Monoclinic Sr2Ca2Si3GeN4 from first principles

This crystal was derived from CaGeN (P4/nmm; itself a constructed crystal) by making a 2 + 2 superlattice of Ca and Sr (100) planes (on the ordered crystal's own axes), then replacing 75% of the Ge by Si in an ordered pattern.

How was it computed?
The geometry is from PBEsol (our DFT code, 420 eV cutoff) under symmetry constraints. Single-point runs followed with the hybrid HSE06 (our DFT code). Values from the machine-learned potential PET-OMat-S follow a separate relaxation.

Computing times, on virtual CPUs of a shared AMD EPYC server
Method | k-points | One run
PBEsol (our DFT code) | 8×4×4 | 59 s on 1 CPU
HSE06 (our DFT code) | 8×4×4 | 1.7 min on 4 CPUs
HSEsol (our DFT code) | 8×4×4 | 1.7 min on 4 CPUs
PET-OMat-S | n/a | under 1 s on 1 CPU
One run is the wall time to compute the 12-atom cell from scratch, at fixed geometry with those k-points, plus any analysis of its bands, orbitals and charges, which differs between methods.

HSE06 tends to make a metal's bands too wide and its moments too large, so a GGA is often nearer to measurement. The density of states is a broadened average over interpolated bands, and can be 20% or more from the value at the Fermi level itself.

Where are the atoms?
data_Sr2Ca2Si3GeN4
_symmetry_space_group_name_H-M 'Pm'
_symmetry_Int_Tables_number 6
_cell_length_a 7.176
_cell_length_b 3.648
_cell_length_c 7.327
_cell_angle_alpha 90
_cell_angle_beta 90.09
_cell_angle_gamma 90
loop_
_atom_site_label
_atom_site_fract_x
_atom_site_fract_y
_atom_site_fract_z
N1 0.1933 0 0.7642
N2 0.1716 0 0.2375
N3 0.811 0.5 0.0094
N4 0.8105 0.5 0.4892
Sr1 0.8407 0 0.7518
Ca1 0.839 0 0.2466
Ca2 0.1597 0.5 0.0054
Sr2 0.1666 0.5 0.4968
Si1 0.4318 0 0.7605
Ge1 0.4306 0 0.2415
Si2 0.5718 0.5 0.9936
Si3 0.5734 0.5 0.5036

What does the calculation predict?
Formation energy (eV/atom): PBEsol gives −0.797, PET-OMat-S gives −0.733
Volume per atom (Å³): PBEsol gives 15.98, PET-OMat-S gives 16.68
Bulk modulus (GPa): PET-OMat-S gives 71
Density of states within 0.4 eV of E_F (states/eV per atom): PBEsol gives 0.20, HSE06 gives 0.16

It has no band gap in PBEsol. It has none in HSE06 or HSEsol either. r2SCAN in the program VASP has no result, as it relaxes the crystal to another structure.

What is known of its stability?
At 0 K, PET-OMat-S finds no imaginary vibration in a supercell of 24 atoms.